Relaxed point defects in AgCu2SbS4 (I-42m)

Each is one defect in a periodic cell, named by the atoms that it adds and removes. Nearby atoms may have rearranged, and its site needn't be the most stable one. Unless it was free, the lattice is the bulk crystal's, which may come from another functional.

One S vacancy (Ag6Cu12S23Sb6, charge -2), loosely relaxed in r2SCAN:
47
Lattice="2.7895 -8.3684 -5.3548 2.7895 8.3684 -5.3548 8.3684 -2.7895 5.3548" pbc="T T T"
S 6.913 -1.178 -8.947
Cu 5.586 -2.67 -7.855
S 6.89 -4.28 -6.843
S 9.808 -1.472 -6.786
S 4.127 4.212 -6.825
S 4.25 -1.303 -6.595
Sb 5.806 0.248 -5.497
Sb 5.496 -5.68 -5.401
Ag 8.26 -2.857 -5.286
Sb 11.222 -0.058 -5.332
Ag 2.754 2.746 -5.261
Sb 5.431 5.68 -5.289
S 7.038 -6.885 -3.851
S 6.867 -1.298 -3.911
S 4.264 1.271 -3.894
S 9.691 1.282 -3.869
S 6.843 4.133 -3.912
S 4.267 -4.219 -3.797
S 9.918 -4.135 -3.826
S 12.64 -1.432 -3.736
Cu 6.026 -8.591 -2.953
Cu 2.521 -5.207 -3.01
Cu 2.804 -0.139 -2.826
Cu 8.467 -5.523 -2.71
Cu 5.604 -2.767 -2.719
Cu 8.27 -0.041 -2.656
Cu 5.525 2.721 -2.654
Cu 11.051 2.72 -2.704
Cu 8.281 5.496 -2.75
Cu 11.274 -2.756 -2.5
S 1.442 1.348 -1.708
S 9.745 -7.05 -1.603
S 7.033 -4.138 -1.59
S 4.114 -1.518 -1.571
S 9.711 -1.437 -1.485
S 6.992 1.426 -1.467
S 9.704 4.138 -1.466
Ag 5.489 -0.088 -0.08
Ag 0.072 0.045 -0.065
Ag 11.109 -5.702 -0.015
Sb 8.355 -2.803 -0.013
Sb 8.359 2.8 0.024
Ag 5.845 -5.32 0.205
S 9.636 -4.231 1.482
S 6.975 -1.474 1.486
S 9.77 1.556 1.545
Cu 8.398 -0.005 2.57

One Ag vacancy (Ag5Cu12S24Sb6, charge -1), loosely relaxed in r2SCAN:
47
Lattice="2.7895 -8.3684 -5.3548 2.7895 8.3684 -5.3548 8.3684 -2.7895 5.3548" pbc="T T T"
Cu 5.616 -2.779 -8.095
S 6.916 -4.238 -6.857
S 4.244 -1.351 -6.87
S 9.823 -1.333 -6.858
S 6.928 1.311 -6.884
S 4.26 4.228 -6.862
Sb 5.541 -5.608 -5.397
Ag 8.378 -2.792 -5.366
Sb 5.565 0.009 -5.373
Ag 2.796 2.797 -5.365
Ag 8.359 2.768 -5.382
Sb 11.183 -0.024 -5.323
Sb 5.544 5.6 -5.327
S 12.561 -1.406 -3.959
S 4.174 6.987 -3.962
S 6.908 -6.902 -3.873
S 4.247 -4.246 -3.869
S 9.833 -4.247 -3.867
S 6.915 -1.326 -3.875
S 6.935 4.244 -3.868
S 4.227 1.327 -3.838
S 9.832 1.363 -3.847
Cu 5.586 -8.416 -2.745
Cu 2.762 -5.61 -2.734
Cu 8.366 -5.585 -2.69
Cu 5.583 -2.79 -2.689
Cu 11.197 -2.767 -2.724
Cu 8.373 0.002 -2.685
Cu 5.584 2.793 -2.687
Cu 2.742 0.034 -2.621
Cu 11.129 2.808 -2.605
Cu 8.375 5.524 -2.617
S 9.707 -7.046 -1.495
S 7.033 -4.126 -1.505
S 4.123 -1.467 -1.484
S 9.722 -1.467 -1.505
S 7.025 1.445 -1.488
S 1.369 1.374 -1.39
S 9.792 4.204 -1.377
Ag 11.15 -5.578 -0.012
Sb 8.361 -2.785 0.014
Ag 5.578 -0.019 0.006
Sb 8.402 2.819 -0.032
S 9.701 -4.126 1.511
S 7.029 -1.46 1.529
S 9.696 1.449 1.495
Cu 8.42 -0.027 2.716

One Cu vacancy (Ag6Cu11S24Sb6, charge -1), loosely relaxed in r2SCAN:
47
Lattice="2.7895 -8.3684 -5.3548 2.7895 8.3684 -5.3548 8.3684 -2.7895 5.3548" pbc="T T T"
Cu 5.578 -2.785 -8.046
Cu 8.358 0.006 -8.007
S 6.936 -4.248 -6.865
S 9.812 -1.346 -6.862
S 6.874 1.317 -6.885
S 4.28 4.252 -6.889
S 4.222 -1.363 -6.845
Ag 8.366 -2.794 -5.356
Sb 5.615 -0.002 -5.398
Ag 8.303 2.742 -5.401
Ag 2.846 2.828 -5.4
Sb 5.534 5.583 -5.391
Sb 5.572 -5.538 -5.336
Ag 2.825 -2.842 -5.315
Ag 13.898 -2.719 -5.332
Sb 11.143 -0.034 -5.319
S 6.914 -6.923 -3.869
S 6.92 -1.34 -3.851
S 4.266 1.326 -3.883
S 9.81 1.368 -3.864
S 6.909 4.268 -3.891
S 4.234 6.941 -3.875
S 4.261 -4.278 -3.823
S 9.803 -4.267 -3.83
S 12.475 -1.287 -3.823
Cu 5.58 -2.806 -2.7
Cu 11.177 -2.795 -2.715
Cu 2.796 0.002 -2.694
Cu 8.376 -0.001 -2.687
Cu 5.595 2.787 -2.707
Cu 8.339 -5.611 -2.642
Cu 11.166 2.784 -2.638
S 9.704 -7.056 -1.458
S 7.019 -4.138 -1.48
S 9.727 -1.454 -1.491
S 4.144 -1.448 -1.492
S 1.472 1.454 -1.485
S 7.033 1.452 -1.505
S 9.708 4.14 -1.488
Sb 8.371 -2.787 -0.003
Ag 5.589 -0.001 -0.005
Sb 8.362 2.797 0.002
S 9.706 -4.124 1.497
S 7.044 -1.445 1.506
S 9.709 1.445 1.485
Cu 5.572 -2.786 2.664
Cu 8.384 0.001 2.698

One Sb vacancy (Ag6Cu12S24Sb5, charge -5), relaxed in r2SCAN:
47
Lattice="2.7895 -8.3684 -5.3548 2.7895 8.3684 -5.3548 8.3684 -2.7895 5.3548" pbc="T T T"
Ag 5.572 -0.024 -10.69
Cu 5.645 2.73 -7.963
Cu 5.611 -2.713 -7.78
S 9.737 -1.32 -6.813
S 4.364 -1.184 -6.776
S 6.804 1.236 -6.813
S 4.208 4.226 -6.844
Ag 3.03 -2.717 -5.453
Ag 8.255 2.592 -5.454
Sb 5.502 -5.485 -5.357
Ag 8.186 -2.73 -5.263
Ag 2.777 2.699 -5.247
S 4.3 1.165 -4.023
S 6.949 -6.874 -3.923
S 9.856 -4.183 -3.944
S 6.802 -1.33 -3.878
S 12.525 -1.281 -3.852
S 6.904 4.227 -3.89
S 9.781 1.327 -3.811
S 4.261 6.963 -3.761
S 4.18 -4.133 -3.718
Cu 2.826 0.019 -2.851
Cu 5.471 2.664 -2.943
Cu 8.402 -5.503 -2.74
Cu 11.325 -2.864 -2.706
Cu 8.281 -0.148 -2.717
Cu 11.148 2.793 -2.656
Cu 5.551 -8.221 -2.629
Cu 5.724 -2.797 -2.624
Cu 8.268 5.583 -2.642
S 6.941 1.4 -1.708
S 9.861 -1.448 -1.633
S 9.765 -6.903 -1.502
S 4.124 -1.455 -1.516
S 1.462 1.358 -1.521
S 4.238 4.069 -1.54
S 7.016 -4.229 -1.379
S 9.649 4.098 -1.443
Sb 8.363 -8.302 -0.02
Sb 2.746 -2.742 0.002
Sb 8.378 -2.674 -0.04
Ag 5.652 -0.01 -0.044
Sb 8.321 2.604 0.014
S 9.663 -4.155 1.426
S 6.94 -1.39 1.631
S 9.833 1.492 1.63
Cu 8.408 0.016 2.717

One interstitial S atom (Ag6Cu12S25Sb6, charge -2), loosely relaxed in r2SCAN:
49
Lattice="2.7895 -8.3684 -5.3548 2.7895 8.3684 -5.3548 8.3684 -2.7895 5.3548" pbc="T T T"
Cu 5.415 -2.809 -8.104
S 6.89 -4.179 -6.943
S 10.05 -2.488 -6.847
S 4.229 -1.299 -6.823
S 6.977 1.446 -6.832
S 4.481 4.328 -6.611
Sb 5.46 -5.431 -5.464
Sb 5.595 0.083 -5.371
Ag 2.816 2.944 -5.35
Sb 10.862 -0.062 -5.293
Ag 8.145 -2.736 -5.239
S 6.998 3.819 -4.148
S 3.81 6.99 -4.068
S 6.785 -6.724 -3.962
S 4.222 1.368 -3.861
S 9.858 -4.192 -3.812
S 4.289 -4.077 -3.821
S 6.984 -1.158 -3.792
S 12.503 -1.102 -3.777
S 10.009 1.522 -3.639
Cu 5.109 -8.205 -3.003
Cu 8.659 4.777 -3.032
Cu 8.402 -5.61 -2.69
Cu 11.229 -2.704 -2.694
Cu 2.812 0.002 -2.655
Cu 5.575 2.804 -2.683
Cu 2.862 -5.395 -2.627
Cu 5.658 -2.662 -2.645
Cu 8.462 0.182 -2.633
S 7.153 -4.034 -1.583
S 1.423 1.484 -1.623
S 4.186 -1.393 -1.453
S 9.781 -1.353 -1.509
S 10.026 4.003 -1.452
S 9.598 -7.101 -1.443
S 7.049 1.538 -1.415
Ag 6.016 -5.726 -0.158
Ag 10.913 -10.789 -0.114
Ag 11.144 -5.694 -0.13
Sb 8.517 -2.775 -0.009
Ag 5.548 0.161 -0.024
Sb 8.442 2.885 0.02
Sb 2.976 -2.604 0.332
S 6.938 -1.638 1.376
S 9.877 -4.157 1.475
S 9.534 1.368 1.52
S 4.158 -1.155 2.394
Cu 8.096 -0.165 2.674
Cu 8.775 -5.591 2.796

One interstitial S atom (Ag6Cu12S25Sb6, charge -1, atomic moments summing to 0.8 μB), loosely relaxed in r2SCAN:
49
Lattice="2.7895 -8.3684 -5.3548 2.7895 8.3684 -5.3548 8.3684 -2.7895 5.3548" pbc="T T T"
Cu 7.891 0.152 -8.329
Cu 5.47 -2.792 -8.078
S 6.912 -4.185 -6.938
S 10.002 -2.458 -6.883
S 4.221 -1.306 -6.833
S 6.967 1.455 -6.821
S 4.461 4.316 -6.649
Sb 5.466 -5.411 -5.456
Sb 5.579 0.066 -5.382
Ag 2.82 2.934 -5.361
Sb 10.889 -0.016 -5.322
Ag 8.162 -2.807 -5.193
S 6.958 3.839 -4.118
S 6.78 -6.722 -3.96
S 3.85 6.988 -4.047
S 4.218 1.361 -3.881
S 9.866 -4.193 -3.835
S 4.26 -4.074 -3.837
S 6.97 -1.175 -3.825
S 12.497 -1.114 -3.789
S 9.981 1.527 -3.633
Cu 8.641 4.843 -3.015
Cu 8.4 -5.598 -2.725
Cu 5.641 -2.682 -2.674
Cu 11.231 -2.711 -2.707
Cu 5.554 2.764 -2.672
Cu 2.871 -5.428 -2.643
Cu 2.853 0.014 -2.621
Cu 8.46 0.137 -2.637
S 7.124 -4.056 -1.591
S 1.44 1.488 -1.585
S 9.642 -7.059 -1.471
S 4.224 -1.38 -1.454
S 9.777 -1.37 -1.506
S 7.033 1.5 -1.432
S 9.978 4.008 -1.433
Ag 10.918 -10.826 -0.101
Ag 5.982 -5.681 -0.092
Ag 11.1 -5.62 -0.086
Sb 8.512 -2.802 -0.051
Sb 8.418 2.84 0.006
Ag 5.598 0.124 0.072
Sb 2.965 -2.638 0.248
S 7.031 -1.639 1.413
S 9.849 -4.099 1.509
S 9.591 1.398 1.515
S 4.108 -1.171 2.336
Cu 8.183 -0.109 2.675
Cu 8.742 -5.569 2.79

One interstitial Ag atom (Ag7Cu12S24Sb6, charge +1), loosely relaxed in r2SCAN:
49
Lattice="2.7895 -8.3684 -5.3548 2.7895 8.3684 -5.3548 8.3684 -2.7895 5.3548" pbc="T T T"
Cu 5.659 -2.732 -7.987
Cu 8.384 0.022 -7.981
S 9.858 -1.298 -6.857
S 6.974 -4.175 -6.793
S 4.295 -1.289 -6.843
S 6.957 1.386 -6.815
S 4.232 4.216 -6.787
Ag 2.856 -2.724 -5.387
Ag 2.798 -8.342 -5.328
Sb 5.536 -5.449 -5.33
Ag 8.413 -2.693 -5.322
Sb 5.625 0.034 -5.331
Ag 2.784 2.793 -5.316
Sb 5.577 5.556 -5.301
S 6.867 -6.817 -3.809
S 4.209 -4.178 -3.816
S 9.888 -4.146 -3.836
S 6.952 -1.293 -3.806
S 12.548 -1.285 -3.844
S 4.242 1.339 -3.84
S 9.852 1.375 -3.809
S 6.899 4.203 -3.809
S 4.285 6.973 -3.839
Cu 8.513 -5.558 -2.656
Cu 5.725 -2.865 -2.717
Cu 11.231 -2.719 -2.656
Cu 2.78 -0.031 -2.671
Cu 2.799 -5.54 -2.63
Cu 8.423 0.002 -2.648
Cu 5.544 2.75 -2.577
Cu 8.304 5.521 -2.616
S 4.13 -1.645 -1.567
S 7.097 -4.167 -1.471
S 9.76 -1.438 -1.462
S 9.786 4.155 -1.489
S 9.803 -7.045 -1.447
S 1.518 1.432 -1.446
S 7.113 1.464 -1.445
Ag 4.674 0.593 -0.807
Sb 8.385 -8.336 0.038
Ag 5.618 -5.552 0.038
Sb 8.427 -2.808 0.004
Sb 8.466 2.885 0.042
Ag 6.566 0.724 1.097
S 9.751 -4.165 1.49
S 7.133 -1.619 1.638
S 9.795 1.522 1.554
Cu 8.436 -5.578 2.717
Cu 8.556 -0.021 2.683

One interstitial Cu atom (Ag6Cu13S24Sb6, charge +1), loosely relaxed in r2SCAN:
49
Lattice="2.7895 -8.3684 -5.3548 2.7895 8.3684 -5.3548 8.3684 -2.7895 5.3548" pbc="T T T"
Cu 5.579 -2.779 -8.094
Cu 8.381 -0.016 -8.011
Cu 5.605 2.803 -7.984
S 6.91 -4.249 -6.924
S 4.263 -1.348 -6.884
S 9.799 -1.355 -6.756
S 6.954 1.346 -6.816
S 4.246 4.252 -6.842
Sb 5.536 -5.558 -5.443
Sb 5.575 0.005 -5.368
Ag 8.236 -2.907 -5.294
Ag 2.87 -2.71 -5.312
Sb 11.148 0.009 -5.174
S 6.883 -6.883 -3.881
S 4.235 -4.251 -3.877
S 9.828 -4.231 -3.864
S 6.919 -1.32 -3.867
S 4.244 1.342 -3.871
S 6.927 4.262 -3.858
S 4.264 6.938 -3.86
S 12.554 -1.347 -3.789
S 9.793 1.385 -3.762
Cu 8.336 -8.387 -2.783
Cu 8.38 -5.573 -2.706
Cu 5.589 -2.8 -2.718
Cu 11.185 -2.805 -2.687
Cu 2.775 -0.009 -2.724
Cu 5.599 2.791 -2.71
Cu 8.348 -0.012 -2.649
Cu 8.341 5.571 -2.649
S 1.422 1.433 -1.552
S 7.013 -4.152 -1.535
S 4.128 -1.464 -1.539
S 9.733 -1.464 -1.525
S 7.018 1.457 -1.513
S 9.719 4.147 -1.46
S 9.701 -7.029 -1.444
Sb 8.375 -2.81 -0.071
Ag 5.554 -0.003 -0.086
Ag 5.605 -5.558 0.014
Sb 2.801 -2.773 -0.01
Ag 0.024 0.015 -0.002
Ag 11.155 -0.009 -0.022
Sb 8.356 2.795 -0.014
S 9.689 -4.13 1.464
S 7.045 -1.474 1.496
S 9.703 1.459 1.471
Cu 8.386 -5.544 2.713
Cu 8.371 0.038 2.661

One interstitial Sb atom (Ag6Cu12S24Sb7, charge +3), loosely relaxed in r2SCAN:
49
Lattice="2.7895 -8.3684 -5.3548 2.7895 8.3684 -5.3548 8.3684 -2.7895 5.3548" pbc="T T T"
Cu 5.566 -2.748 -8.005
Cu 8.297 0.041 -7.965
Cu 5.561 2.76 -8.004
S 4.244 -1.312 -6.863
S 4.178 4.147 -6.878
S 6.909 -4.218 -6.849
S 6.937 1.396 -6.789
S 9.83 -1.331 -6.671
Sb 5.455 -5.443 -5.373
Ag 2.822 -2.75 -5.401
Sb 5.577 0.01 -5.356
Sb 5.448 5.5 -5.386
Ag 2.821 -8.325 -5.294
Ag 8.281 -2.836 -5.272
S 9.86 -4.187 -3.866
S 4.225 1.363 -3.893
S 9.818 1.372 -3.851
S 6.875 -6.725 -3.823
S 4.156 -4.193 -3.815
S 6.914 -1.313 -3.841
S 12.516 -1.328 -3.844
S 6.832 4.171 -3.79
S 4.239 6.93 -3.81
Cu 8.438 -5.489 -2.675
Cu 5.616 -2.817 -2.749
Cu 11.204 -2.769 -2.693
Cu 8.456 -0.083 -2.731
Cu 2.825 -0.013 -2.69
Cu 8.555 5.145 -2.724
Cu 5.538 2.716 -2.573
S 4.122 -1.557 -1.55
S 7.17 1.432 -1.587
S 9.728 -6.982 -1.521
S 7.008 -4.136 -1.503
S 9.751 -1.481 -1.518
S 1.498 1.406 -1.454
S 9.851 4.002 -1.34
Ag 5 0.709 -0.742
Sb 8.436 -2.853 -0.066
Ag 5.579 -5.5 0.038
Ag 11.083 -0.014 0.004
Sb 8.461 -8.258 0.069
Sb 8.361 2.738 0.071
Sb 4.835 -1.078 1.44
S 9.739 -4.146 1.487
S 9.741 1.443 1.544
S 7.268 -1.602 1.778
Cu 8.439 -5.612 2.649
Cu 8.462 0.063 2.81

One interstitial Sb atom (Ag6Cu12S24Sb7, charge +2, atomic moments summing to 0.7 μB), loosely relaxed in r2SCAN:
49
Lattice="2.7895 -8.3684 -5.3548 2.7895 8.3684 -5.3548 8.3684 -2.7895 5.3548" pbc="T T T"
Cu 5.539 -2.815 -7.991
Cu 8.09 0.164 -7.979
S 6.884 -4.28 -6.851
S 4.274 -1.305 -6.88
S 4.212 4.299 -6.78
S 6.856 1.536 -6.736
S 9.505 -1.145 -6.484
Ag 2.858 -2.773 -5.452
Sb 5.443 -5.522 -5.365
Ag 2.842 -8.284 -5.295
Sb 5.575 0.034 -5.349
Ag 8.215 -2.99 -5.205
S 9.916 -4.216 -3.858
S 6.947 -1.276 -3.853
S 12.554 -1.258 -3.853
S 4.181 1.337 -3.905
S 6.909 -6.821 -3.824
S 4.166 -4.166 -3.843
S 9.867 1.46 -3.818
S 4.156 6.934 -3.777
S 6.792 4.084 -3.746
Cu 5.649 -2.804 -2.793
Cu 8.498 -0.036 -2.751
Cu 8.466 -5.549 -2.721
Cu 11.279 -2.758 -2.746
Cu 2.796 -0.071 -2.726
Cu 2.737 -5.462 -2.632
Cu 5.481 2.614 -2.537
S 7.056 -4.145 -1.578
S 4.17 -1.523 -1.62
S 9.815 -1.469 -1.605
S 7.154 1.4 -1.588
S 9.734 -7.016 -1.526
S 1.484 1.378 -1.526
S 9.844 4.051 -1.321
Ag 5.141 0.501 -0.562
Sb 8.469 -2.819 -0.126
Sb 2.8 -2.739 0.036
Ag 11.117 0.004 -0.04
Sb 8.383 2.712 0.04
Sb 8.421 -8.229 0.083
Ag 5.635 -5.404 0.052
S 9.775 -4.174 1.403
S 9.719 1.391 1.532
S 7.181 -1.635 1.718
Sb 4.75 -1.11 1.799
Cu 5.926 -3.479 2.326
Cu 8.473 -5.5 2.684
Cu 8.419 0.009 2.768

S in place of one Ag atom (Ag5Cu12S25Sb6, charge +1), loosely relaxed in r2SCAN:
48
Lattice="2.7895 -8.3684 -5.3548 2.7895 8.3684 -5.3548 8.3684 -2.7895 5.3548" pbc="T T T"
Cu 5.607 -2.755 -8.1
Cu 5.477 2.781 -8.036
S 6.995 -4.175 -6.927
S 4.219 -1.341 -6.891
S 9.823 -1.329 -6.899
S 6.872 1.331 -6.877
S 4.169 4.233 -6.869
S 3.38 -7.863 -5.488
Ag 8.416 -2.757 -5.354
Sb 5.558 -0.022 -5.378
Sb 11.104 0.021 -5.356
Ag 8.359 2.738 -5.396
Sb 5.573 5.496 -5.371
Sb 5.687 -5.411 -5.302
Ag 2.834 -2.749 -5.331
S 9.78 -4.287 -3.869
S 6.9 -1.356 -3.884
S 12.421 -1.326 -3.874
S 4.234 1.33 -3.866
S 6.947 4.197 -3.86
S 4.289 6.907 -3.883
S 6.914 -6.887 -3.845
S 4.217 -4.229 -3.799
S 9.773 1.349 -3.832
Cu 2.827 -0.123 -2.783
Cu 5.572 -8.353 -2.691
Cu 5.573 -2.776 -2.655
Cu 11.12 -2.796 -2.748
Cu 8.325 -0.012 -2.688
Cu 5.615 2.761 -2.691
Cu 8.354 -5.6 -2.624
Cu 11.054 2.794 -2.626
Cu 8.339 5.48 -2.594
S 1.547 1.473 -1.571
S 7.013 -4.128 -1.478
S 9.698 -1.465 -1.527
S 6.943 1.348 -1.473
S 9.73 -7.019 -1.442
S 4.126 -1.466 -1.448
S 9.66 4.076 -1.37
Sb 8.36 -2.789 0
Ag 11.116 -0.04 -0.005
Sb 8.302 2.713 -0.007
Ag 5.555 -0.061 0.089
S 9.647 -4.173 1.509
S 9.699 1.422 1.516
S 7.007 -1.526 1.559
Cu 8.286 0.009 2.634

S in place of one Cu atom (Ag6Cu11S25Sb6, charge +1), loosely relaxed in r2SCAN:
48
Lattice="2.7895 -8.3684 -5.3548 2.7895 8.3684 -5.3548 8.3684 -2.7895 5.3548" pbc="T T T"
Cu 5.69 -2.766 -8.031
Cu 8.354 0.022 -8.013
S 3.925 3.963 -7.343
S 7.009 -4.247 -6.864
S 9.821 -1.346 -6.939
S 4.329 -1.38 -6.822
S 6.992 1.313 -6.774
Ag 8.429 -2.765 -5.373
Ag 2.87 -8.347 -5.326
Sb 5.601 -5.453 -5.327
Sb 5.663 -0.011 -5.32
Ag 2.927 2.749 -5.329
Ag 8.281 2.883 -5.317
Sb 5.565 5.433 -5.316
S 12.086 -1.742 -3.991
S 9.682 1.262 -3.965
S 6.882 -6.873 -3.857
S 9.788 -4.308 -3.858
S 4.453 -3.973 -3.877
S 4.309 6.946 -3.853
S 6.986 -1.362 -3.835
S 4.3 1.304 -3.804
S 7.027 4.313 -3.725
S 2.034 -5.502 -3.384
Cu 5.654 2.789 -2.694
Cu 8.325 -5.609 -2.634
Cu 8.365 -0.026 -2.622
Cu 5.638 -2.65 -2.502
Cu 2.818 -0.023 -2.548
Cu 11.038 -3 -2.442
S 9.78 -6.99 -1.54
S 7.037 -4.134 -1.457
S 7.077 1.435 -1.467
S 9.789 4.125 -1.481
S 9.7 -1.478 -1.398
S 1.48 1.506 -1.447
S 4.148 -1.426 -1.311
Sb 8.332 -8.331 -0.113
Ag 11.153 -5.53 0.006
Sb 8.412 2.778 0.01
Sb 8.359 -2.818 0.068
Ag 5.614 0.081 0.097
S 7.11 -1.38 1.524
S 9.842 1.474 1.46
S 9.724 -4.118 1.578
Cu 8.163 -5.579 2.469
Cu 5.724 -2.73 2.73
Cu 8.479 0.073 2.664

S in place of one Sb atom (Ag6Cu12S25Sb5, charge +1), relaxed in r2SCAN:
48
Lattice="2.7895 -8.3684 -5.3548 2.7895 8.3684 -5.3548 8.3684 -2.7895 5.3548" pbc="T T T"
Cu 5.692 2.746 -7.951
Cu 5.517 -2.737 -7.936
S 7.003 1.276 -7.004
S 6.93 -4.289 -6.873
S 4.236 4.196 -6.889
S 9.826 -1.383 -6.842
S 4.295 -1.287 -6.777
Sb 5.558 -5.578 -5.362
Sb 11.156 -0.01 -5.352
Sb 5.546 5.536 -5.353
Ag 8.307 -2.778 -5.341
Ag 13.93 -2.78 -5.337
Ag 2.866 2.698 -5.332
S 5.537 0.04 -5.079
S 6.967 -6.877 -3.867
S 4.234 -4.199 -3.89
S 6.744 -1.215 -3.924
S 9.767 1.353 -3.934
S 6.942 4.195 -3.895
S 9.844 -4.188 -3.82
S 12.504 -1.322 -3.832
S 4.324 1.147 -3.82
S 4.254 6.891 -3.849
Cu 5.679 -8.356 -2.719
Cu 8.374 -5.529 -2.69
Cu 5.578 -2.762 -2.691
Cu 2.712 -0.056 -2.661
Cu 8.308 0.011 -2.727
Cu 5.619 2.751 -2.696
Cu 8.368 5.533 -2.667
Cu 11.233 -2.813 -2.569
S 9.703 -7.023 -1.485
S 7.019 -4.094 -1.512
S 4.104 -1.476 -1.47
S 9.674 -1.416 -1.517
S 1.435 1.443 -1.508
S 7.017 1.431 -1.456
S 9.741 4.096 -1.497
Ag 5.458 -5.595 -0.2
Ag 11.197 -5.535 -0.088
Sb 8.34 -2.751 0
Ag 5.554 -0.036 0.003
Sb 8.38 2.805 0.014
S 9.674 -4.141 1.454
S 7.016 -1.441 1.526
S 9.747 1.461 1.504
Cu 8.364 -5.625 2.622
Cu 8.375 0.028 2.668

Ag in place of one S atom (Ag7Cu12S23Sb6, charge +1), loosely relaxed in r2SCAN:
48
Lattice="2.7895 -8.3684 -5.3548 2.7895 8.3684 -5.3548 8.3684 -2.7895 5.3548" pbc="T T T"
Cu 5.564 -2.739 -7.958
Ag 7.293 1.721 -7.351
S 6.899 -4.28 -6.846
S 9.823 -1.482 -6.784
S 4.1 4.25 -6.792
S 4.287 -1.31 -6.713
Sb 5.782 0.208 -5.503
Sb 5.55 -5.647 -5.412
Sb 11.132 -0.008 -5.377
Ag 2.855 -2.864 -5.271
Ag 8.274 -2.849 -5.276
S 12.474 -1.36 -3.871
S 6.855 -1.304 -3.916
S 4.258 1.279 -3.926
S 6.844 4.189 -3.852
S 9.855 -4.196 -3.819
S 9.765 1.262 -3.815
S 4.235 6.904 -3.835
S 6.897 -6.849 -3.716
S 4.303 -4.333 -3.726
Cu 5.969 -8.697 -2.992
Cu 2.439 -5.211 -2.998
Cu 2.803 -0.068 -2.768
Cu 5.587 -2.726 -2.68
Cu 8.265 -0.04 -2.662
Cu 5.526 2.711 -2.687
Cu 11.068 2.787 -2.691
Cu 8.345 5.489 -2.699
Cu 8.471 -5.538 -2.615
Cu 11.223 -2.794 -2.573
S 1.445 1.372 -1.568
S 9.749 -7.052 -1.478
S 7.029 -4.102 -1.514
S 4.124 -1.452 -1.505
S 9.698 -1.454 -1.5
S 6.961 1.409 -1.465
S 9.674 4.092 -1.442
Sb 2.772 -2.801 -0.03
Sb 8.375 -2.766 0.005
Ag 0.013 -0.023 -0.026
Sb 8.314 2.754 0.041
Ag 11.075 -0.058 0.085
Ag 5.472 0.012 0.067
Ag 5.838 -5.359 0.249
S 9.66 -4.176 1.482
S 6.996 -1.477 1.511
S 9.709 1.484 1.542
Cu 8.383 -0.03 2.641

Ag in place of one S atom (Ag7Cu12S23Sb6, charge -1), loosely relaxed in r2SCAN:
48
Lattice="2.7895 -8.3684 -5.3548 2.7895 8.3684 -5.3548 8.3684 -2.7895 5.3548" pbc="T T T"
S 6.765 -0.724 -8.669
Cu 5.601 -2.502 -7.804
Ag 6.923 1.545 -7.504
S 6.89 -4.18 -6.962
S 9.839 -1.474 -6.928
S 4.074 4.141 -6.81
S 4.097 -1.318 -6.511
Sb 5.609 -5.641 -5.472
Ag 8.302 -2.821 -5.355
Sb 11.062 -0.019 -5.446
Sb 5.674 0.192 -5.375
Sb 5.28 5.695 -5.266
Ag 2.849 -3.09 -5.137
S 7.183 -6.874 -4.025
S 6.83 4.178 -3.999
S 9.884 -4.161 -3.886
S 6.83 -1.394 -3.881
S 12.372 -1.36 -3.931
S 9.645 1.261 -3.918
S 4.184 1.268 -3.785
S 4.337 -4.528 -3.555
Cu 6.088 -8.5 -3.054
Cu 2.31 -5.168 -3.138
Cu 8.34 5.448 -2.82
Cu 8.541 -5.591 -2.689
Cu 5.571 -2.866 -2.652
Cu 2.782 -0.212 -2.731
Cu 8.241 -0.071 -2.655
Cu 11.037 2.65 -2.713
Cu 5.539 2.776 -2.721
Cu 11.186 -2.796 -2.54
S 7.091 -4.215 -1.567
S 1.489 1.319 -1.587
S 9.792 -7.111 -1.515
S 4.077 -1.629 -1.508
S 6.974 1.442 -1.519
S 9.694 4.084 -1.505
S 9.689 -1.446 -1.448
Ag 5.592 -0.219 -0.132
Ag 5.641 -5.472 0.028
Sb 8.397 -2.873 -0.011
Sb 8.357 2.756 0.009
Ag 11.058 -0.034 0.161
S 9.645 -4.271 1.514
S 7.076 -1.512 1.482
S 9.771 1.622 1.619
Cu 8.503 -0.03 2.603
Ag 8.355 -2.843 5.292

Ag in place of one S atom (Ag7Cu12S23Sb6, charge -3), relaxed in r2SCAN:
48
Lattice="2.7895 -8.3684 -5.3548 2.7895 8.3684 -5.3548 8.3684 -2.7895 5.3548" pbc="T T T"
S 6.74 -0.623 -8.643
Cu 5.566 -2.404 -7.775
Ag 7.048 1.643 -7.482
S 9.912 -1.598 -6.98
S 6.836 -4.082 -6.887
S 4.27 4.005 -6.832
S 4.058 -1.112 -6.538
Sb 5.698 -5.737 -5.49
Ag 2.899 -3.02 -5.256
Ag 8.342 -2.694 -5.348
Sb 5.722 0.245 -5.343
Sb 5.288 5.613 -5.25
Ag 2.764 2.664 -5.241
S 12.22 -1.148 -4.178
S 6.864 4.145 -4.009
S 9.945 -4.058 -3.876
S 7.208 -6.858 -3.829
S 6.809 -1.375 -3.839
S 4.415 -4.503 -3.722
S 4.195 1.236 -3.715
S 9.526 1.205 -3.589
Cu 2.39 -5.18 -3.315
Cu 6.11 -8.568 -3.034
Cu 8.67 -5.545 -2.652
Cu 2.786 -0.304 -2.687
Cu 5.466 2.866 -2.712
Cu 5.61 -2.919 -2.631
Cu 11.205 -2.533 -2.617
Cu 11.065 2.507 -2.548
Cu 8.022 -0.001 -2.435
S 10.011 -7.069 -1.663
S 1.502 1.291 -1.644
S 7.124 -4.265 -1.525
S 9.601 -1.342 -1.484
S 4.116 -1.705 -1.438
S 9.769 4.066 -1.431
S 6.777 1.536 -1.316
Sb 8.035 -8.056 -0.294
Ag 11.093 -11.046 -0.023
Sb 8.551 -2.966 0.02
Ag 5.495 -0.282 0.05
Ag 5.772 -5.574 0.109
Sb 8.364 2.802 0.053
S 7.167 -1.602 1.473
S 9.893 1.646 1.519
S 9.672 -4.456 1.638
Cu 5.652 -3.007 2.524
Cu 8.576 -0.065 2.507
